Relaxed structures: Fm-3m NaCl(110) on P4mm PbTiO3(100)

3 cells of NaCl(110) on 4 of PbTiO3(100), with [001] along [011]; the film is strained by +3.5% and −4.8% in the plane and +1.6% along its normal. The learned potential PET-MAD placed the film on the substrate, for up to three pairs of terminations. DFT then relaxed up to 6 Å on each side of the interface, with the rest of the substrate held and the rest of the film rigid, and the same atoms of each slab alone.

The interface (30 Cl, 30 Na, 60 O, 20 Pb and 20 Ti atoms), relaxed in r2SCAN+rVV10:
160
Lattice="3.8953 4.1329 0 -7.7907 8.2659 0 0 0 51.2" pbc="T T F"
O -1.95 2.581 6.75
O 1.945 2.581 6.75
Pb 0.01 3.959 6.762
O -5.845 6.714 6.75
O -1.95 6.714 6.75
Pb -3.886 8.092 6.762
Pb 0.01 8.092 6.762
Pb -3.886 12.225 6.762
Ti -1.944 2.214 8.598
Ti 1.951 2.214 8.598
O -0.002 2.579 8.63
O -1.954 4.572 8.611
O 1.941 4.572 8.611
Ti -5.839 6.347 8.598
Ti -1.944 6.347 8.598
O -3.898 6.712 8.63
O -0.002 6.712 8.63
O -5.849 8.704 8.611
O -1.954 8.704 8.611
O -3.898 10.844 8.63
O -1.951 2.558 10.602
O 1.944 2.558 10.602
Pb 0.008 4.118 10.626
O -5.847 6.691 10.602
O -1.951 6.691 10.602
Pb -3.887 8.251 10.626
Pb 0.008 8.251 10.626
Pb -3.887 12.384 10.626
Ti -1.948 2.231 12.536
Ti 1.948 2.231 12.536
O 0 2.542 12.536
O -1.948 4.576 12.536
O 1.948 4.576 12.536
Ti -5.843 6.364 12.536
Ti -1.948 6.364 12.536
O -3.895 6.676 12.536
O 0 6.676 12.536
O -5.843 8.709 12.536
O -1.948 8.709 12.536
O -3.895 10.808 12.536
Pb 0 0.016 14.484
O -1.948 2.542 14.484
O 1.948 2.542 14.484
Pb -3.895 4.149 14.484
Pb 0 4.149 14.484
O -5.843 6.676 14.484
O -1.948 6.676 14.484
Pb -3.895 8.282 14.484
Ti -1.948 2.231 16.431
Ti 1.948 2.231 16.431
O 0 2.542 16.431
O -1.948 4.576 16.431
O 1.948 4.576 16.431
Ti -5.843 6.364 16.431
Ti -1.948 6.364 16.431
O -3.895 6.676 16.431
O 0 6.676 16.431
O -5.843 8.709 16.431
O -1.948 8.709 16.431
O -3.895 10.808 16.431
Pb 0 0.016 18.379
O -1.948 2.542 18.379
O 1.948 2.542 18.379
Pb -3.895 4.149 18.379
Pb 0 4.149 18.379
O -5.843 6.676 18.379
O -1.948 6.676 18.379
Pb -3.895 8.282 18.379
O -0.013 6.682 20.246
Ti -1.942 2.186 20.263
Ti 1.983 2.238 20.324
O 1.93 4.551 20.251
Ti -5.838 6.393 20.331
Ti -1.93 6.364 20.313
O -1.925 8.749 20.323
O -3.879 10.807 20.296
O -0.014 2.507 20.361
O -1.968 4.593 20.356
O -3.888 6.713 20.385
O -5.818 8.727 20.375
O -2.142 2.408 22.196
O 2.016 2.589 22.277
Pb -3.917 4.197 22.275
Pb 0.057 4.153 22.315
O -5.896 6.613 22.343
O -1.856 6.72 22.289
Pb -3.795 8.361 22.344
Pb 0.069 0.095 22.43
Ti -1.979 2.233 23.997
O -0.097 2.425 23.989
O -1.939 4.466 23.98
Ti -1.882 6.21 24.146
O -3.776 6.676 24.114
O -5.812 8.764 24.069
Ti 1.982 2.278 24.159
O 1.886 4.6 24.234
Ti -5.666 6.528 24.232
O -0.033 6.697 24.336
O -3.974 10.875 24.476
O -1.902 8.96 24.598
Na 3.415 4.366 26.177
Na -0.177 8.066 26.242
Na -3.449 9.308 26.385
Cl 1.237 2.457 26.566
Cl -2.012 5.81 26.625
Cl -5.332 7.334 26.65
Cl 1.458 6.162 28.059
Na -0.484 4.062 28.222
Cl -1.561 8.618 28.568
Na -3.53 6.53 28.666
Na -6.032 9.251 28.72
Cl -4.064 11.365 28.676
Na 2.471 4.647 30.442
Cl -1.973 5.234 30.444
Na -0.019 7.3 30.374
Cl 0.518 2.57 30.482
Cl -4.672 7.97 30.59
Na -2.73 10.035 30.564
Na -0.74 3.888 32.502
Cl 1.208 5.955 32.502
Na -3.337 6.643 32.502
Cl -1.389 8.71 32.502
Na -5.934 9.399 32.502
Cl -3.986 11.465 32.502
Cl 0.558 2.51 34.495
Na 2.506 4.577 34.495
Cl -2.039 5.266 34.495
Na -0.091 7.332 34.495
Cl -4.636 8.021 34.495
Na -2.688 10.087 34.495
Na -0.74 3.888 36.489
Cl 1.208 5.955 36.489
Na -3.337 6.643 36.489
Cl -1.389 8.71 36.489
Na -5.934 9.399 36.489
Cl -3.986 11.465 36.489
Cl 0.558 2.51 38.482
Na 2.506 4.577 38.482
Cl -2.039 5.266 38.482
Na -0.091 7.332 38.482
Cl -4.636 8.021 38.482
Na -2.688 10.087 38.482
Na -0.744 3.888 40.446
Na -3.341 6.643 40.446
Na -5.938 9.398 40.446
Cl 1.209 5.955 40.495
Cl -1.388 8.711 40.495
Cl -3.985 11.466 40.495
Cl 0.559 2.513 42.447
Cl -2.038 5.268 42.447
Cl -4.635 8.023 42.447
Na 2.51 4.582 42.535
Na -0.086 7.337 42.535
Na -2.683 10.093 42.535
Na -0.738 3.892 44.302
Na -3.335 6.648 44.302
Na -5.932 9.403 44.302
Cl 1.209 5.956 44.489
Cl -1.388 8.711 44.489
Cl -3.985 11.466 44.489

The strained slab of Fm-3m NaCl(110) alone (30 Cl and 30 Na atoms), relaxed in r2SCAN+rVV10:
60
Lattice="3.8953 4.1329 0 -7.7907 8.2659 0 0 0 32" pbc="T T F"
Cl 0.58 2.505 7.004
Cl -2.017 5.26 7.004
Cl -4.614 8.016 7.004
Na 2.527 4.573 7.188
Na -0.07 7.328 7.188
Na -2.667 10.084 7.188
Na -0.719 3.884 8.957
Cl 1.229 5.951 9.044
Na -3.316 6.64 8.957
Cl -1.368 8.706 9.044
Na -5.912 9.395 8.957
Cl -3.965 11.461 9.044
Cl 0.581 2.506 10.999
Na 2.527 4.573 11.043
Cl -2.016 5.261 10.999
Na -0.07 7.328 11.043
Cl -4.613 8.017 10.999
Na -2.666 10.084 11.043
Na -0.717 3.884 13.009
Cl 1.231 5.95 13.009
Na -3.314 6.639 13.009
Cl -1.366 8.705 13.009
Na -5.911 9.394 13.009
Cl -3.963 11.461 13.009
Cl 0.581 2.506 15.002
Na 2.529 4.572 15.002
Cl -2.015 5.261 15.002
Na -0.068 7.328 15.002
Cl -4.612 8.017 15.002
Na -2.665 10.083 15.002
Na -0.717 3.884 16.996
Cl 1.231 5.95 16.996
Na -3.314 6.639 16.996
Cl -1.366 8.705 16.996
Na -5.911 9.394 16.996
Cl -3.963 11.461 16.996
Cl 0.581 2.506 18.989
Na 2.529 4.572 18.989
Cl -2.015 5.261 18.989
Na -0.068 7.328 18.989
Cl -4.612 8.017 18.989
Na -2.665 10.083 18.989
Na -0.721 3.883 20.953
Cl 1.232 5.951 21.002
Na -3.318 6.639 20.953
Cl -1.365 8.706 21.002
Na -5.915 9.394 20.953
Cl -3.962 11.461 21.002
Cl 0.582 2.508 22.955
Na 2.534 4.578 23.042
Cl -2.015 5.263 22.955
Na -0.063 7.333 23.042
Cl -4.612 8.019 22.955
Na -2.66 10.088 23.042
Na -0.715 3.888 24.81
Na -3.312 6.643 24.81
Na -5.909 9.398 24.81
Cl 1.232 5.951 24.996
Cl -1.365 8.707 24.996
Cl -3.962 11.462 24.996

The interface (30 Cl, 30 Na, 60 O, 20 Pb and 20 Ti atoms), relaxed in r2SCAN+rVV10:
160
Lattice="3.8953 4.1329 0 -7.7907 8.2659 0 0 0 51.2" pbc="T T F"
O 0.003 2.51 6.524
O -3.892 6.643 6.524
O 0.003 6.643 6.524
O -3.892 10.776 6.524
O -1.947 4.601 6.634
O 1.948 4.601 6.634
O -5.842 8.734 6.634
O -1.947 8.734 6.634
Ti -1.95 2.236 6.712
Ti 1.946 2.236 6.712
Ti -5.845 6.369 6.712
Ti -1.95 6.369 6.712
Pb 0 0.076 8.377
Pb -3.896 4.209 8.377
Pb 0 4.209 8.377
Pb -3.896 8.342 8.377
O -1.948 2.512 8.522
O 1.948 2.512 8.522
O -5.843 6.645 8.522
O -1.948 6.645 8.522
Ti -1.954 2.227 10.508
Ti 1.941 2.227 10.508
O 0.001 2.549 10.485
O -1.949 4.594 10.488
O 1.946 4.594 10.488
Ti -5.849 6.36 10.508
Ti -1.954 6.36 10.508
O -3.894 6.682 10.485
O 0.001 6.682 10.485
O -5.845 8.727 10.488
O -1.949 8.727 10.488
O -3.894 10.815 10.485
Pb 0 0.016 12.421
O -1.948 2.542 12.421
O 1.948 2.542 12.421
Pb -3.895 4.149 12.421
Pb 0 4.149 12.421
O -5.843 6.676 12.421
O -1.948 6.676 12.421
Pb -3.895 8.282 12.421
Ti -1.948 2.231 14.369
Ti 1.948 2.231 14.369
O 0 2.542 14.369
O -1.948 4.576 14.369
O 1.948 4.576 14.369
Ti -5.843 6.364 14.369
Ti -1.948 6.364 14.369
O -3.895 6.676 14.369
O 0 6.676 14.369
O -5.843 8.709 14.369
O -1.948 8.709 14.369
O -3.895 10.808 14.369
Pb 0 0.016 16.316
O -1.948 2.542 16.316
O 1.948 2.542 16.316
Pb -3.895 4.149 16.316
Pb 0 4.149 16.316
O -5.843 6.676 16.316
O -1.948 6.676 16.316
Pb -3.895 8.282 16.316
Ti -1.948 2.231 18.264
Ti 1.948 2.231 18.264
O 0 2.542 18.264
O -1.948 4.576 18.264
O 1.948 4.576 18.264
Ti -5.843 6.364 18.264
Ti -1.948 6.364 18.264
O -3.895 6.676 18.264
O 0 6.676 18.264
O -5.843 8.709 18.264
O -1.948 8.709 18.264
O -3.895 10.808 18.264
Pb 0 0.004 20.154
O -1.935 2.55 20.203
O 1.931 2.554 20.193
Pb -3.894 4.134 20.16
Pb 0.013 4.108 20.186
O -5.819 6.696 20.198
O -1.965 6.682 20.199
Pb -3.897 8.257 20.197
O 1.926 4.54 22.134
O 0.013 6.706 22.123
O -1.923 8.678 22.132
O -3.884 10.843 22.096
Ti -1.955 2.176 22.174
O -0.009 2.523 22.196
Ti -5.863 6.314 22.166
Ti -1.932 6.412 22.235
O -3.902 6.697 22.222
O -5.822 8.737 22.248
Ti 1.993 2.275 22.257
O -1.956 4.594 22.255
Pb -3.783 4.085 23.933
Pb -7.644 8.296 23.927
Pb -0.1 3.985 24.03
O -5.915 6.673 24.028
O -2.003 2.507 24.072
O 2.011 2.617 24.103
O -1.889 6.774 24.066
Pb -4.025 7.979 24.163
Na 1.265 5.841 26.607
Na -4.928 10.74 26.567
Cl -3.833 6.14 26.743
Na -1.873 8.146 26.755
Cl -6.636 8.691 26.795
Cl -0.847 3.683 26.908
Cl -0.393 6.946 28.614
Cl -3.277 9.525 28.584
Cl 2.104 4.132 28.671
Na -2.387 4.912 28.71
Na -5.201 7.435 28.683
Na 0.161 2.038 28.785
Cl -1.158 3.449 30.714
Na 0.798 5.504 30.681
Cl -3.778 6.18 30.681
Na -1.831 8.248 30.656
Cl -6.366 8.905 30.716
Na -4.428 10.982 30.678
Na 0.128 2.045 32.686
Cl 2.076 4.112 32.686
Na -2.469 4.801 32.686
Cl -0.521 6.867 32.686
Na -5.066 7.556 32.686
Cl -3.118 9.622 32.686
Cl -1.17 3.423 34.679
Na 0.777 5.489 34.679
Cl -3.767 6.178 34.679
Na -1.819 8.245 34.679
Cl -6.364 8.934 34.679
Na -4.416 11 34.679
Na 0.128 2.045 36.673
Cl 2.076 4.112 36.673
Na -2.469 4.801 36.673
Cl -0.521 6.867 36.673
Na -5.066 7.556 36.673
Cl -3.118 9.622 36.673
Cl -1.17 3.423 38.666
Na 0.777 5.489 38.666
Cl -3.767 6.178 38.666
Na -1.819 8.245 38.666
Cl -6.364 8.934 38.666
Na -4.416 11 38.666
Na 0.124 2.045 40.63
Na -2.473 4.8 40.63
Na -5.07 7.556 40.63
Cl 2.077 4.113 40.679
Cl -0.52 6.868 40.679
Cl -3.117 9.623 40.679
Cl -1.17 3.425 42.632
Cl -3.767 6.18 42.632
Cl -6.364 8.936 42.632
Na 0.782 5.495 42.719
Na -1.815 8.25 42.719
Na -4.412 11.005 42.719
Na 0.13 2.05 44.487
Na -2.467 4.805 44.487
Na -5.064 7.56 44.487
Cl 2.077 4.113 44.673
Cl -0.52 6.868 44.673
Cl -3.117 9.624 44.673
